Relaxed structures from a DFT study of an O vacancy near the interface of amorphous SiO2 on amorphous InGaZnO4

They can include metastable forms and reference structures, such as a clean host or a free molecule. Learned potentials proposed many of the starting structures, and made any amorphous part.

A periodic cell (Ga20In20O149Si35Zn20), relaxed in r2SCAN:
244
Lattice="11 0 0 0 11 0 0 0 26.3236" pbc="T T T"
O 4.808 10.314 0.035
Si 9.383 10.04 0.155
O 7.693 9.891 0.271
O 6.802 1.857 0.39
O 1.583 7.555 0.408
O 9.813 0.517 0.49
Zn 8.906 2.131 0.644
O 4.699 3.687 0.561
Zn 0.456 5.877 0.622
O 2.133 10.486 0.748
Ga 6.345 0.133 0.758
O 2.187 2.579 0.778
In 5.357 5.741 0.872
O 9.555 6.122 1.03
O 6.568 7.432 1.132
O 10.124 8.99 1.202
Ga 1.131 9.026 1.613
In 8.512 7.605 1.919
Zn 2.907 3.961 2.092
In 1.91 1.082 2.24
O 9.018 3.28 2.182
O 0.998 4.826 2.257
O 6.055 10.802 2.509
O 4.258 5.407 2.647
O 2.62 8.47 2.791
Zn 4.66 9.396 2.791
Ga 10.643 3.654 2.917
O 0.755 10.318 3.032
O 5.957 2.866 3.169
O 0.397 2.041 3.329
O 3.492 10.926 3.324
Zn 7.823 2.55 3.485
O 3.089 2.553 3.482
Zn 3.581 6.996 3.721
O 8.074 8.57 3.675
Ga 5.525 4.541 3.79
O 6.981 5.654 3.926
Zn 7.407 10.316 3.924
In 5.012 1.223 4.026
Zn 0.636 6.007 3.984
Ga 2.184 9.85 4.148
O 8.508 0.885 4.231
O 5.07 8.181 4.264
In 10.585 0.592 4.635
O 10.306 4.498 4.571
In 10.061 7.977 4.573
O 2.356 6.121 4.908
Zn 6.829 7.439 4.905
Ga 2.512 2.197 5.215
O 6.102 10.878 5.282
O 1.701 0.537 5.378
O 4.72 4.575 5.445
In 8.351 4.984 5.433
O 7.253 3.177 5.583
O 10.507 9.735 5.577
O 2.625 9.004 5.69
O 4.215 1.875 5.926
O 8.602 6.997 5.869
Zn 4.991 9.304 5.977
O 0.196 6.973 6.213
O 10.09 1.831 6.315
O 1.83 3.555 6.303
Ga 3.109 4.987 6.267
In 7.908 1.274 6.375
Zn 10.82 3.641 6.386
Ga 1.884 7.534 6.544
Ga 5.602 3.525 6.747
O 6.191 7.945 6.935
O 9.407 4.779 7.334
In 1.994 10.479 7.257
O 3.028 6.387 7.438
O 8.17 10.49 7.393
Zn 10.027 9.763 7.452
O 6.11 1.838 7.613
Ga 9.973 6.639 7.555
O 4.219 10.144 7.579
Ga 4.484 0.967 7.675
O 6.571 4.923 7.66
O 3.981 3.894 7.904
Ga 7.506 8.839 7.866
O 2.711 1.26 8.197
O 1.599 8.612 8.197
Zn 10.328 1.606 8.35
O 9.195 8.145 8.329
Ga 2.36 3.032 8.445
Zn 5.64 6.61 8.361
O 0.26 10.927 8.389
O 8.466 2.218 8.458
Ga 7.945 4.035 8.61
O 0.517 3.225 8.746
O 0.337 6.148 8.838
Ga 6.794 1.476 9.418
In 2.274 6.937 9.412
O 4.339 7.619 9.496
O 6.82 9.129 9.57
O 5.009 0.718 9.685
Ga 10.756 4.646 9.688
In 4.736 9.606 9.742
Zn 4.809 4.096 9.831
O 6.598 3.307 9.926
Zn 0.892 9.621 9.949
O 8.923 4.873 9.962
O 3.097 3.03 10.241
O 6.284 6.124 10.43
O 3.481 5.544 10.588
O 2.823 10.118 10.73
O 10.313 10.348 10.839
O 7.66 0.707 10.852
In 8.364 9.636 10.855
In 3.129 1.122 10.977
O 1.377 7.999 11.091
Ga 7.918 5.85 11.23
O 0.531 4.952 11.344
Ga 4.774 6.728 11.319
O 9.767 2.52 11.426
Zn 2.359 4.257 11.543
O 8.973 7.293 11.658
Ga 10.577 0.9 11.826
In 7.735 2.676 11.804
O 1.27 1.608 11.976
O 4.749 8.503 12.034
In 0.131 6.897 12.346
O 5.709 2.506 12.353
Zn 10.568 3.828 12.635
O 7.6 4.648 12.597
In 2.685 8.93 12.714
O 7.566 9.477 12.781
O 3.603 1.105 13.056
O 4.569 5.725 13.08
O 9.923 0.054 13.402
O 2.183 6.864 13.393
Si 5.107 1.532 13.537
O 2.46 4.165 13.472
Zn 8.51 7.913 13.529
Ga 5.754 9.199 13.511
O 5.931 0.13 13.66
Zn 7.91 0.212 13.661
O 10.234 5.497 13.656
O 10.404 8.392 13.691
O 1.37 10.166 13.752
In 5.951 4.22 13.9
Si 3.116 5.626 13.899
In 1.903 2.029 13.998
O 8.214 2.1 14.005
Si 10.835 9.888 14.136
O 10.856 2.678 14.161
O 6.659 7.765 14.386
O 4.08 9.209 14.505
O 5.092 2.529 14.784
Si 9.455 2.543 14.981
Si 9.754 5.453 15.199
O 8.655 6.65 15.422
O 9.081 4.025 15.541
O 6.349 5.312 15.534
O 3.424 5.649 15.489
Si 7.004 6.74 15.614
O 10.38 10.031 15.701
O 2.112 2.032 15.98
O 0.034 5.684 16.146
Si 4.056 9.687 16.071
O 9.705 1.546 16.225
O 5.39 10.573 16.28
O 2.752 10.529 16.494
O 7.907 10.735 16.483
Si 9.508 10.999 16.652
Si 3.603 5.114 17.012
O 6.643 7.425 17.032
Si 2.485 1.01 17.139
O 4.415 3.742 17.063
O 4.2 8.455 17.098
Si 6.522 0.172 17.239
O 6.332 1.774 17.37
O 2.105 4.938 17.632
Si 0.589 5.499 17.637
Si 4.99 2.523 17.922
Si 5.255 7.505 17.867
O 3.808 1.419 18.005
O 4.46 6.11 17.971
O 1.289 0.932 18.228
O 9.947 10.746 18.179
O 0.579 6.98 18.305
O 10.609 4.526 18.495
O 6.472 10.543 18.735
Si 10.939 0.691 19.049
O 10.088 2.046 19.304
O 5.736 8.079 19.317
O 5.412 3.087 19.395
O 2.621 8.097 19.618
Si 1.18 7.36 19.74
Si 10.377 3.555 19.765
Si 5.883 9.601 19.899
O 4.362 9.967 20.346
O 3.18 3.993 20.404
O 0.295 0.003 20.461
O 0.192 8.366 20.535
Si 4.764 3.848 20.644
O 1.387 6.003 20.586
O 0.709 3.479 20.668
O 9.173 4.108 20.724
O 5.313 5.365 20.849
Si 3.357 8.821 20.874
Si 1.83 4.538 21.071
O 6.755 9.743 21.249
Si 0.633 9.707 21.345
O 2.206 9.57 21.728
O 4.094 7.66 21.752
O 5.034 3.017 22.006
Si 5.067 6.405 22.061
Si 8.881 3.954 22.306
O 6.53 6.955 22.431
O 7.612 2.998 22.555
O 1.99 4.639 22.671
O 10.861 9.816 22.742
O 6.107 0.814 22.837
Si 6.783 10.345 22.77
O 8.949 8.021 22.879
Si 6.162 2.411 22.983
O 10.222 3.438 23.047
O 8.573 5.392 23.049
O 8.36 10.582 23.116
Si 7.896 6.865 23.247
O 4.427 5.559 23.319
Si 9.471 9.463 23.438
O 6.109 9.365 23.845
Si 2.96 5.088 23.862
O 5.82 2.845 24.51
Si 10.626 3.464 24.62
O 2.357 6.429 24.57
O 0.811 2.392 24.86
O 3.005 3.795 24.853
O 7.612 6.916 24.854
O 2.894 9.148 25.02
O 9.742 9.418 25.025
O 3.075 1.008 25.168
O 10.938 4.963 25.221
O 9.206 3.166 25.38
Si 2.312 2.449 25.483
Si 2.783 7.61 25.59
In 6.194 8.427 25.627
In 8.741 5.264 25.691
Si 3.236 10.524 25.851
Si 6.008 3.172 26.084
O 4.31 7.25 26.087
O 6.911 4.532 26.301

A periodic cell (Ga20In20O149Si35Zn20), relaxed in r2SCAN:
244
Lattice="11 0 0 0 11 0 0 0 26.3236" pbc="T T T"
O 4.805 10.325 0.012
O 7.657 9.896 0.235
Si 9.34 10.022 0.157
O 6.803 1.874 0.344
O 1.57 7.55 0.377
O 9.781 0.494 0.51
Zn 8.893 2.124 0.631
O 4.692 3.682 0.553
Zn 0.468 5.87 0.605
Ga 6.328 0.154 0.716
O 2.108 10.426 0.745
O 2.17 2.553 0.777
In 5.359 5.744 0.865
O 9.569 6.089 1.051
O 6.61 7.398 1.133
O 10.068 8.967 1.216
Ga 1.011 9.01 1.599
In 8.512 7.521 2.028
Zn 2.938 3.915 2.053
In 1.9 1.04 2.225
O 9.042 3.232 2.203
O 1.016 4.834 2.258
O 6.178 10.968 2.5
O 4.239 5.385 2.629
Ga 10.657 3.668 2.925
O 2.077 8.237 2.967
O 0.706 10.411 3.013
O 5.964 2.902 3.201
Zn 5.057 9.517 3.184
O 3.492 10.761 3.242
O 0.469 2.103 3.397
O 3.131 2.475 3.456
Zn 7.814 2.554 3.497
Zn 3.455 6.979 3.588
O 7.963 8.59 3.727
Ga 5.535 4.588 3.788
O 7.02 5.668 3.915
Zn 0.639 6.045 3.944
In 4.952 1.236 3.956
Zn 7.469 10.38 4.05
Ga 2.129 9.783 4.11
O 4.981 7.978 4.251
O 8.513 0.937 4.355
In 10.628 0.615 4.637
O 10.304 4.529 4.573
In 9.996 7.981 4.593
O 2.33 6.118 4.92
Zn 6.78 7.42 4.95
O 5.795 10.607 5.053
Ga 2.526 2.193 5.212
O 1.75 0.525 5.37
O 4.748 4.607 5.449
In 8.369 5.011 5.444
O 7.279 3.206 5.619
O 10.591 9.733 5.556
O 2.66 9.001 5.694
O 4.264 1.903 5.914
O 8.571 7.018 5.941
Zn 4.805 9.16 6.021
Ga 3.128 5.008 6.246
O 0.171 7.003 6.212
O 1.87 3.562 6.295
O 10.207 1.869 6.35
Zn 10.868 3.707 6.375
In 8.074 1.417 6.484
Ga 1.873 7.529 6.525
Ga 5.614 3.516 6.739
O 6.147 7.927 6.939
O 8.156 10.45 7.138
In 1.989 10.486 7.25
O 9.428 4.797 7.35
O 3.012 6.386 7.441
Zn 10.024 9.788 7.415
O 6.153 1.794 7.613
Ga 9.955 6.683 7.569
O 4.201 10.145 7.623
Ga 4.495 0.963 7.65
O 6.583 4.919 7.673
Ga 7.484 8.87 7.801
O 4.02 3.898 7.908
O 2.717 1.281 8.16
O 1.598 8.621 8.189
O 9.174 8.204 8.338
Zn 10.421 1.657 8.401
Ga 2.398 3.051 8.44
Zn 5.656 6.599 8.38
O 0.251 10.932 8.387
O 8.524 2.236 8.491
Ga 7.961 4.052 8.623
O 0.561 3.275 8.756
O 0.319 6.202 8.852
In 2.282 6.955 9.408
Ga 6.755 1.48 9.451
O 4.349 7.627 9.499
O 6.823 9.232 9.502
O 4.985 0.743 9.699
Ga 10.767 4.686 9.687
In 4.727 9.62 9.745
Zn 4.819 4.103 9.831
O 6.61 3.315 9.926
Zn 0.892 9.621 9.943
O 8.934 4.881 9.978
O 3.111 3.036 10.241
O 6.302 6.154 10.434
O 3.491 5.551 10.582
O 2.818 10.128 10.736
O 7.67 0.715 10.849
In 8.374 9.625 10.825
O 10.319 10.352 10.838
In 3.134 1.132 10.986
O 1.386 8.006 11.093
Ga 7.929 5.863 11.24
O 0.544 4.966 11.345
Ga 4.778 6.738 11.319
O 9.784 2.522 11.423
Zn 2.37 4.266 11.54
O 8.984 7.311 11.649
Ga 10.586 0.899 11.831
In 7.754 2.686 11.808
O 1.277 1.615 11.981
O 4.755 8.514 12.029
O 5.723 2.506 12.348
In 0.143 6.904 12.35
Zn 10.591 3.83 12.632
O 7.601 4.658 12.597
In 2.689 8.94 12.715
O 7.564 9.48 12.749
O 3.612 1.11 13.062
O 4.573 5.734 13.076
O 9.928 0.055 13.403
O 2.189 6.871 13.393
Si 5.119 1.537 13.535
O 2.467 4.171 13.47
Zn 8.517 7.933 13.523
Ga 5.759 9.207 13.508
Zn 7.917 0.214 13.63
O 10.236 5.499 13.65
O 5.942 0.134 13.661
O 10.41 8.396 13.692
O 1.373 10.174 13.755
In 5.955 4.228 13.9
Si 3.122 5.633 13.898
In 1.912 2.034 14.005
O 8.222 2.102 13.994
Si 10.84 9.892 14.14
O 10.862 2.68 14.161
O 6.677 7.784 14.386
O 4.085 9.211 14.502
O 5.102 2.537 14.78
Si 9.459 2.544 14.977
Si 9.757 5.454 15.194
O 8.663 6.654 15.421
O 9.081 4.026 15.533
O 6.351 5.328 15.527
O 3.43 5.656 15.487
Si 7.013 6.752 15.613
O 10.381 10.032 15.702
O 2.108 2.031 15.986
O 0.039 5.677 16.14
Si 4.059 9.686 16.07
O 9.701 1.544 16.221
O 5.394 10.572 16.277
O 2.755 10.528 16.49
O 7.909 10.728 16.496
Si 9.508 10.998 16.656
O 4.415 3.741 17.049
Si 3.608 5.118 17.01
O 6.65 7.434 17.03
Si 2.487 1.007 17.142
O 4.203 8.453 17.095
Si 6.522 0.17 17.242
O 6.336 1.774 17.359
O 2.11 4.945 17.628
Si 0.591 5.495 17.635
Si 4.994 2.525 17.91
Si 5.261 7.507 17.867
O 3.815 1.418 17.998
O 4.472 6.108 17.968
O 1.298 0.925 18.237
O 9.957 10.741 18.178
O 0.57 6.975 18.305
O 10.616 4.514 18.487
O 6.457 10.549 18.74
Si 10.945 0.684 19.054
O 10.09 2.038 19.3
O 5.74 8.08 19.317
O 5.416 3.092 19.378
O 2.614 8.085 19.62
Si 1.17 7.353 19.742
Si 10.379 3.548 19.761
Si 5.878 9.6 19.905
O 3.181 4 20.386
O 4.354 9.953 20.354
O 0.184 8.361 20.536
O 0.296 10.997 20.467
Si 4.762 3.843 20.631
O 1.372 5.994 20.586
O 0.712 3.467 20.662
O 9.173 4.101 20.714
O 5.321 5.354 20.847
Si 3.351 8.805 20.879
Si 1.83 4.531 21.065
O 6.753 9.749 21.252
Si 0.629 9.699 21.352
O 2.2 9.553 21.734
O 4.085 7.637 21.752
O 5.022 2.991 21.98
Si 5.067 6.39 22.062
Si 8.872 3.951 22.296
O 6.525 6.953 22.425
O 7.601 2.994 22.537
O 1.997 4.622 22.663
O 10.857 9.81 22.749
Si 6.78 10.337 22.781
O 6.104 0.806 22.857
O 8.947 8.018 22.875
Si 6.152 2.406 22.97
O 10.209 3.43 23.042
O 8.567 5.389 23.031
O 8.358 10.577 23.123
Si 7.892 6.862 23.24
O 4.435 5.53 23.315
Si 9.467 9.456 23.444
O 6.113 9.344 23.845
Si 2.966 5.063 23.858
O 5.796 2.871 24.483
Si 10.613 3.466 24.615
O 2.374 6.406 24.566
O 2.993 3.767 24.847
O 7.611 6.911 24.846
O 0.788 2.384 24.862
O 2.904 9.13 25
O 9.736 9.405 25.033
O 3.04 0.98 25.173
O 10.935 4.966 25.206
O 9.196 3.177 25.383
Si 2.291 2.424 25.476
Si 2.781 7.598 25.581
In 6.199 8.425 25.644
In 8.739 5.279 25.697
Si 3.223 10.495 25.857
Si 5.998 3.183 26.057
O 4.309 7.249 26.099
O 6.899 4.541 26.283

A periodic cell (Ga20In20O149Si35Zn20, charge +1, net moment 1 μB), relaxed in r2SCAN:
244
Lattice="11 0 0 0 11 0 0 0 26.3236" pbc="T T T"
O 4.794 10.303 0.011
O 7.662 9.854 0.248
Si 9.344 10.018 0.155
O 6.798 1.849 0.338
O 1.554 7.545 0.389
O 9.776 0.484 0.533
Zn 8.877 2.109 0.625
O 4.685 3.648 0.551
Zn 0.449 5.868 0.646
Ga 6.329 0.127 0.701
O 2.148 2.559 0.791
In 5.312 5.72 0.827
O 2.104 10.408 0.758
O 9.533 6.094 1.089
O 6.501 7.424 1.13
O 10.059 8.955 1.228
Ga 1.004 8.999 1.602
In 8.42 7.579 1.895
Zn 2.943 3.887 2.057
In 1.892 1.027 2.225
O 9.018 3.21 2.205
O 0.994 4.845 2.311
O 6.185 10.929 2.488
O 4.226 5.363 2.618
Ga 10.634 3.647 2.907
O 1.957 8.169 3.032
O 0.697 10.401 3.019
Zn 5.049 9.482 3.147
O 5.96 2.859 3.191
O 3.486 10.71 3.229
O 0.465 2.097 3.392
O 3.134 2.438 3.457
Zn 7.809 2.501 3.504
Zn 3.451 6.975 3.562
O 8.04 8.553 3.687
Ga 5.525 4.548 3.765
O 7.011 5.627 3.917
In 4.949 1.194 3.95
Zn 7.466 10.347 4.021
Ga 2.115 9.769 4.123
Zn 0.739 5.828 4.162
O 5.001 7.948 4.214
O 8.534 0.883 4.352
In 10.645 0.613 4.641
O 10.291 4.504 4.572
In 9.944 8.053 4.669
Zn 6.768 7.367 4.93
O 2.441 6.092 4.963
O 5.814 10.566 5.041
Ga 2.547 2.175 5.225
O 1.768 0.505 5.367
O 4.777 4.549 5.443
In 8.339 4.952 5.449
O 7.295 3.131 5.6
O 10.675 9.729 5.596
O 2.707 8.979 5.68
O 4.284 1.865 5.915
O 8.583 6.975 5.888
Zn 4.826 9.141 6.025
O 0.216 6.929 6.069
O 1.876 3.558 6.276
Ga 3.199 4.964 6.312
O 10.219 1.823 6.368
Zn 10.877 3.651 6.418
In 8.091 1.362 6.495
Ga 1.923 7.499 6.502
Ga 5.64 3.456 6.723
O 6.174 7.896 6.925
O 8.201 10.387 7.103
O 9.441 4.768 7.315
In 2.006 10.455 7.25
O 3.061 6.383 7.457
Ga 10.001 6.625 7.507
Zn 10.066 9.764 7.468
O 6.167 1.751 7.615
O 6.608 4.885 7.629
O 4.211 10.115 7.635
Ga 4.501 0.932 7.667
Ga 7.512 8.83 7.809
O 4.025 3.873 7.897
O 2.72 1.265 8.14
O 1.553 8.575 8.12
O 9.214 8.135 8.264
Zn 10.419 1.624 8.445
Zn 5.653 6.581 8.376
O 0.285 10.915 8.419
O 8.531 2.217 8.491
Ga 2.4 3.026 8.455
Ga 7.957 4.03 8.631
O 0.558 3.253 8.745
O 0.368 6.142 8.755
In 2.284 6.963 9.399
Ga 6.747 1.474 9.463
O 4.352 7.631 9.499
O 6.861 9.217 9.504
O 4.978 0.732 9.703
Ga 10.772 4.68 9.669
In 4.753 9.611 9.777
O 6.609 3.31 9.917
Zn 4.82 4.1 9.852
O 8.94 4.908 9.941
Zn 0.891 9.645 9.983
O 3.111 3.028 10.241
O 6.289 6.133 10.41
O 3.488 5.548 10.569
O 2.814 10.123 10.736
O 10.3 10.379 10.843
O 7.652 0.712 10.856
In 8.36 9.643 10.89
In 3.124 1.126 11.007
O 1.366 8.005 11.063
Ga 7.924 5.862 11.224
O 0.536 4.983 11.323
Ga 4.776 6.735 11.316
O 9.77 2.534 11.414
Zn 2.36 4.27 11.532
O 8.96 7.322 11.647
In 7.743 2.663 11.839
Ga 10.574 0.917 11.855
O 1.269 1.631 11.981
O 4.766 8.524 12.018
O 5.702 2.508 12.335
In 0.135 6.918 12.35
Zn 10.574 3.85 12.621
O 7.595 4.655 12.579
In 2.692 8.945 12.725
O 7.571 9.489 12.81
O 3.598 1.112 13.072
O 4.569 5.741 13.064
O 9.914 0.064 13.415
O 2.188 6.881 13.371
Si 5.107 1.544 13.534
O 2.457 4.185 13.459
Zn 8.507 7.912 13.544
Ga 5.753 9.209 13.523
O 10.234 5.513 13.645
O 5.93 0.142 13.659
O 10.402 8.404 13.685
O 1.362 10.179 13.737
Zn 7.906 0.205 13.753
In 5.951 4.237 13.9
Si 3.117 5.643 13.891
In 1.904 2.056 14.013
O 8.213 2.112 14.009
O 10.851 2.692 14.143
Si 10.834 9.897 14.142
O 6.639 7.759 14.376
O 4.073 9.216 14.499
O 5.095 2.549 14.772
Si 9.46 2.561 14.981
Si 9.755 5.472 15.193
O 8.648 6.668 15.4
O 9.084 4.043 15.533
O 6.354 5.314 15.536
O 3.427 5.664 15.476
Si 6.995 6.749 15.614
O 10.381 10.037 15.705
O 2.094 2.046 15.991
O 0.029 5.709 16.141
Si 4.048 9.694 16.071
O 9.715 1.556 16.217
O 5.391 10.572 16.266
O 7.904 10.757 16.45
O 2.747 10.544 16.482
Si 9.508 0.011 16.651
O 4.404 3.746 17.041
Si 3.598 5.122 17.004
O 6.636 7.439 17.025
Si 2.474 1.019 17.145
O 4.191 8.462 17.095
Si 6.518 0.177 17.23
O 6.322 1.778 17.355
O 2.098 4.948 17.614
Si 0.584 5.512 17.636
Si 4.984 2.534 17.91
Si 5.248 7.513 17.866
O 3.802 1.429 18.003
O 4.458 6.114 17.962
O 1.278 0.927 18.231
O 9.928 10.758 18.18
O 0.582 6.988 18.311
O 10.602 4.534 18.485
O 6.473 10.541 18.721
Si 10.925 0.698 19.055
O 10.073 2.056 19.298
O 5.734 8.083 19.314
O 5.415 3.111 19.372
O 2.625 8.096 19.629
Si 1.181 7.362 19.749
Si 10.369 3.565 19.758
Si 5.887 9.604 19.895
O 3.179 4.001 20.383
O 4.368 9.968 20.353
O 0.276 0.009 20.467
O 0.192 8.369 20.541
Si 4.761 3.858 20.627
O 1.382 6.003 20.594
O 0.706 3.474 20.651
O 9.177 4.127 20.729
O 5.306 5.374 20.854
Si 3.358 8.828 20.883
Si 1.827 4.531 21.058
O 6.769 9.75 21.241
Si 0.628 9.713 21.348
O 2.203 9.584 21.727
O 4.088 7.665 21.768
O 5.032 3.009 21.978
Si 5.054 6.404 22.073
Si 8.877 3.961 22.308
O 7.612 2.998 22.545
O 6.515 6.948 22.463
O 1.986 4.601 22.661
O 10.855 9.813 22.747
O 6.109 0.814 22.837
Si 6.779 10.342 22.767
O 8.944 8.012 22.899
Si 6.158 2.412 22.959
O 10.217 3.447 23.056
O 8.562 5.386 23.077
O 8.35 10.569 23.147
O 4.41 5.547 23.326
Si 7.886 6.862 23.267
Si 9.471 9.455 23.448
O 6.083 9.362 23.83
Si 2.942 5.066 23.854
O 5.797 2.865 24.48
O 2.32 6.407 24.55
Si 10.605 3.461 24.631
O 0.779 2.379 24.879
O 2.974 3.781 24.865
O 7.605 6.921 24.88
O 2.876 9.129 24.999
O 9.758 9.407 25.04
O 3.032 0.983 25.2
O 10.916 4.954 25.259
O 9.181 3.164 25.385
Si 2.283 2.432 25.488
Si 2.741 7.591 25.562
In 6.135 8.419 25.605
In 8.73 5.264 25.704
Si 3.209 10.488 25.857
Si 5.996 3.163 26.052
O 4.269 7.226 26.067
O 6.888 4.529 26.296

A periodic cell (Ga20In20O149Si35Zn20, charge +2), relaxed in r2SCAN:
244
Lattice="11 0 0 0 11 0 0 0 26.3236" pbc="T T T"
O 4.802 10.297 0.007
Si 9.387 10.052 0.136
O 6.799 1.844 0.331
O 7.708 9.84 0.27
O 1.571 7.546 0.392
O 9.808 0.514 0.533
Zn 8.867 2.117 0.605
O 4.693 3.65 0.555
Zn 0.45 5.883 0.648
Ga 6.348 0.116 0.681
O 2.143 2.562 0.78
In 5.314 5.727 0.826
O 2.114 10.41 0.756
O 9.526 6.134 1.099
O 6.444 7.48 1.142
O 10.103 8.98 1.204
Ga 1.024 9.006 1.589
In 8.4 7.687 1.747
Zn 2.961 3.866 2.022
In 1.886 1.032 2.213
O 8.986 3.202 2.198
O 0.97 4.859 2.327
O 6.193 10.887 2.467
O 4.2 5.352 2.606
Ga 10.606 3.646 2.87
O 0.694 10.414 3.026
O 1.883 8.149 3.055
Zn 5.033 9.445 3.085
O 5.95 2.804 3.181
O 3.488 10.678 3.208
O 0.463 2.116 3.368
O 3.144 2.423 3.446
Zn 7.803 2.459 3.503
Zn 3.408 6.967 3.53
O 8.215 8.574 3.611
Ga 5.485 4.489 3.738
In 4.941 1.147 3.942
O 6.972 5.556 3.889
Zn 7.455 10.327 3.972
Ga 2.105 9.77 4.123
Zn 0.783 5.676 4.239
O 4.987 7.922 4.164
O 8.557 0.841 4.346
O 10.258 4.487 4.549
In 10.674 0.647 4.636
Zn 6.659 7.261 4.9
O 2.448 6.106 4.986
In 9.709 8.277 5.027
O 5.828 10.527 5.026
Ga 2.578 2.191 5.226
O 1.803 0.522 5.356
O 4.768 4.531 5.431
In 8.305 4.9 5.424
O 7.294 3.064 5.589
O 2.733 8.972 5.658
O 10.825 9.794 5.686
O 8.412 6.937 5.834
O 4.319 1.866 5.912
O 0.137 6.946 5.945
Zn 4.818 9.139 6.027
O 1.868 3.582 6.234
Ga 3.219 4.963 6.343
O 10.223 1.794 6.385
Zn 10.876 3.612 6.423
Ga 1.899 7.493 6.444
In 8.099 1.301 6.5
Ga 5.637 3.408 6.695
O 6.131 7.885 6.942
O 8.281 10.264 6.964
In 2 10.444 7.237
O 9.446 4.757 7.263
O 3.046 6.407 7.445
Ga 10.065 6.544 7.527
O 6.179 1.697 7.623
O 6.609 4.847 7.592
Zn 10.128 9.752 7.61
O 4.192 10.106 7.645
Ga 4.493 0.919 7.68
Ga 7.511 8.792 7.79
O 4.015 3.871 7.892
O 1.466 8.547 8.034
O 2.713 1.276 8.101
O 9.233 8.068 8.165
Zn 5.639 6.568 8.377
Zn 10.417 1.621 8.481
O 8.532 2.2 8.482
Ga 2.403 3.021 8.481
O 0.33 10.934 8.488
Ga 7.941 4.01 8.625
O 0.558 3.241 8.745
O 0.415 6.072 8.722
In 2.279 7.002 9.377
Ga 6.722 1.477 9.481
O 4.343 7.652 9.499
O 6.902 9.264 9.475
O 4.955 0.737 9.716
Ga 10.774 4.651 9.694
In 4.769 9.618 9.798
O 6.603 3.314 9.909
Zn 4.817 4.113 9.863
O 8.94 4.942 9.889
Zn 0.902 9.717 10.081
O 3.114 3.033 10.252
O 6.277 6.139 10.382
O 3.48 5.563 10.551
O 2.816 10.137 10.762
O 7.633 0.727 10.867
In 8.34 9.676 10.947
O 10.273 10.43 10.859
In 3.127 1.141 11.048
O 1.349 8.021 11.035
Ga 7.919 5.874 11.2
O 0.529 5.005 11.329
Ga 4.768 6.747 11.312
O 9.759 2.572 11.406
Zn 2.359 4.296 11.533
O 8.938 7.346 11.632
Ga 10.561 0.96 11.89
In 7.732 2.656 11.867
O 1.263 1.658 11.99
O 4.783 8.546 12.009
O 5.681 2.522 12.326
In 0.135 6.947 12.352
Zn 10.549 3.889 12.633
O 7.59 4.669 12.554
In 2.708 8.963 12.75
O 7.581 9.515 12.865
O 3.588 1.131 13.102
O 4.567 5.76 13.051
O 9.902 0.092 13.436
O 2.192 6.906 13.357
Si 5.105 1.566 13.543
O 2.453 4.213 13.456
Ga 5.756 9.225 13.537
O 10.219 5.551 13.644
Zn 8.501 7.907 13.554
O 5.927 0.165 13.661
O 10.393 8.429 13.674
O 1.353 10.194 13.72
Zn 7.897 0.213 13.879
In 5.954 4.264 13.901
Si 3.12 5.666 13.889
In 1.899 2.098 14.028
O 8.208 2.139 14.024
O 10.841 2.719 14.134
Si 10.829 9.918 14.144
O 6.617 7.749 14.362
O 4.074 9.23 14.502
O 5.107 2.578 14.773
Si 9.459 2.593 14.991
Si 9.755 5.507 15.201
O 8.643 6.7 15.401
O 9.089 4.076 15.538
O 6.367 5.32 15.544
O 3.437 5.688 15.47
Si 6.987 6.764 15.617
O 10.389 10.054 15.71
O 2.091 2.087 16.001
O 0.034 5.748 16.136
Si 4.045 9.719 16.077
O 9.729 1.583 16.216
O 5.397 10.586 16.258
O 7.907 10.798 16.404
O 2.749 10.582 16.467
Si 9.516 0.037 16.649
O 4.408 3.767 17.038
Si 3.6 5.141 17.002
O 6.624 7.468 17.017
Si 2.471 1.049 17.149
O 4.182 8.492 17.104
Si 6.523 0.198 17.22
O 6.321 1.795 17.352
O 2.098 4.963 17.601
Si 0.589 5.542 17.632
Si 4.986 2.557 17.912
Si 5.242 7.537 17.869
O 3.801 1.454 18.006
O 4.455 6.137 17.958
O 1.267 0.945 18.223
O 9.909 10.79 18.182
O 0.605 7.016 18.306
O 10.598 4.57 18.477
O 6.502 10.548 18.704
Si 10.915 0.731 19.053
O 10.066 2.092 19.291
O 5.74 8.101 19.314
O 5.425 3.138 19.369
O 2.647 8.116 19.631
Si 1.201 7.389 19.747
Si 10.369 3.6 19.751
Si 5.906 9.624 19.887
O 4.39 9.998 20.346
O 3.19 4.035 20.372
O 0.27 0.044 20.464
O 0.21 8.402 20.527
O 0.713 3.5 20.632
Si 4.771 3.89 20.622
O 1.391 6.032 20.599
O 9.187 4.17 20.733
O 5.318 5.406 20.856
Si 3.375 8.861 20.879
Si 1.833 4.554 21.048
O 6.789 9.768 21.234
Si 0.643 9.746 21.334
O 2.218 9.627 21.712
O 4.104 7.702 21.777
O 5.037 3.044 21.976
Si 5.058 6.431 22.076
Si 8.887 3.992 22.308
O 7.62 3.031 22.542
O 6.516 6.968 22.498
O 1.989 4.599 22.654
O 10.869 9.834 22.735
O 6.124 0.843 22.817
Si 6.793 10.372 22.753
Si 6.167 2.44 22.948
O 8.95 8.033 22.912
O 10.227 3.475 23.054
O 8.571 5.407 23.108
O 8.362 10.593 23.146
O 4.406 5.57 23.324
Si 7.895 6.885 23.286
Si 9.487 9.482 23.435
Si 2.942 5.072 23.842
O 6.088 9.406 23.827
O 5.808 2.881 24.477
O 2.303 6.408 24.54
Si 10.61 3.47 24.626
O 0.781 2.385 24.87
O 2.981 3.79 24.862
O 7.617 6.95 24.907
O 2.881 9.13 24.994
O 9.792 9.445 25.025
O 3.039 0.987 25.198
O 10.917 4.956 25.281
O 9.181 3.173 25.375
Si 2.286 2.438 25.473
Si 2.738 7.589 25.546
In 6.097 8.422 25.569
In 8.737 5.268 25.704
Si 3.215 10.491 25.847
Si 6.002 3.167 26.048
O 4.268 7.215 26.043
O 6.893 4.538 26.308
